Relaxed structures: I4/mcm Nb5Si3(100) on Fm-3m CaO(100)

2 cells of Nb5Si3(100) on 9 of CaO(100), with [001] along [011]; the film is strained by +1.4% and +0.6% in the plane and −0.4% along its normal. The learned potential PET-MAD placed the film on the substrate, for up to three pairs of terminations. DFT then relaxed up to 6 Å on each side of the interface, with the rest of the substrate held and the rest of the film rigid, and the same atoms of each slab alone.

The strained slab of I4/mcm Nb5Si3(100) alone (60 Nb and 36 Si atoms), relaxed in r2SCAN+rVV10:
96
Lattice="10.1675 0 0 0 10.1675 0 0 0 26.88" pbc="T T F"
Si 0.867 1.444 6.502
Si 5.948 1.443 6.502
Si 3.406 8.503 6.504
Si 8.493 8.504 6.504
Nb 5.949 4.049 7.181
Nb 0.865 4.05 7.181
Nb 3.406 5.9 7.181
Nb 8.491 5.901 7.181
Nb 3.409 0.709 7.526
Nb 8.491 0.709 7.527
Nb 0.866 9.24 7.525
Nb 5.95 9.24 7.526
Si 3.407 3.365 8.13
Si 8.491 3.365 8.131
Si 0.865 6.585 8.126
Si 5.949 6.584 8.127
Nb 0.866 2.165 9.051
Nb 5.95 2.165 9.051
Nb 3.407 7.783 9.051
Nb 8.491 7.783 9.051
Si 2.137 10.058 9.725
Si 4.678 10.058 9.725
Si 7.221 10.058 9.725
Si 9.762 10.058 9.725
Nb 2.136 4.975 9.825
Nb 4.678 4.974 9.826
Nb 7.22 4.975 9.826
Nb 9.763 4.975 9.826
Nb 3.408 2.103 10.557
Nb 8.492 2.103 10.557
Nb 0.866 7.846 10.556
Nb 5.949 7.846 10.556
Si 0.866 3.302 11.446
Si 5.95 3.302 11.446
Si 3.407 6.647 11.445
Si 8.491 6.647 11.445
Nb 0.866 0.671 11.968
Nb 5.949 0.671 11.968
Nb 3.408 9.279 11.97
Nb 8.491 9.279 11.97
Nb 3.409 4.192 12.585
Nb 8.493 4.192 12.585
Nb 0.865 5.757 12.586
Nb 5.948 5.757 12.586
Si 3.404 1.557 13.136
Si 8.488 1.557 13.136
Si 0.869 8.392 13.134
Si 5.953 8.392 13.134
Nb 0.862 2.754 14.015
Nb 5.946 2.754 14.015
Nb 3.412 7.195 14.013
Nb 8.495 7.195 14.013
Si 2.136 4.974 14.774
Si 4.679 4.975 14.776
Si 7.22 4.974 14.774
Si 9.762 4.975 14.776
Nb 2.136 10.058 14.776
Nb 4.678 10.058 14.775
Nb 7.22 10.058 14.776
Nb 9.762 10.058 14.775
Nb 3.402 2.754 15.536
Nb 8.486 2.754 15.536
Nb 0.871 7.195 15.538
Nb 5.955 7.195 15.538
Si 0.862 1.552 16.429
Si 5.945 1.552 16.429
Si 3.408 8.398 16.429
Si 8.492 8.398 16.429
Nb 0.865 4.201 16.946
Nb 5.949 4.201 16.946
Nb 3.406 5.753 16.946
Nb 8.49 5.753 16.946
Nb 3.412 0.66 17.626
Nb 8.495 0.66 17.626
Nb 0.872 9.291 17.624
Nb 5.955 9.291 17.624
Si 3.413 3.308 18.069
Si 8.497 3.308 18.069
Si 0.866 6.642 18.069
Si 5.949 6.642 18.069
Nb 0.873 2.099 19.01
Nb 5.957 2.099 19.01
Nb 3.415 7.851 19.011
Nb 8.499 7.851 19.011
Nb 2.134 4.97 19.68
Nb 4.68 4.98 19.682
Nb 7.218 4.97 19.68
Nb 9.764 4.98 19.682
Si 2.142 10.058 19.913
Si 4.685 10.059 19.91
Si 7.225 10.058 19.913
Si 9.769 10.059 19.91
Nb 3.413 2.226 20.325
Nb 8.497 2.226 20.325
Nb 0.871 7.723 20.324
Nb 5.955 7.723 20.324
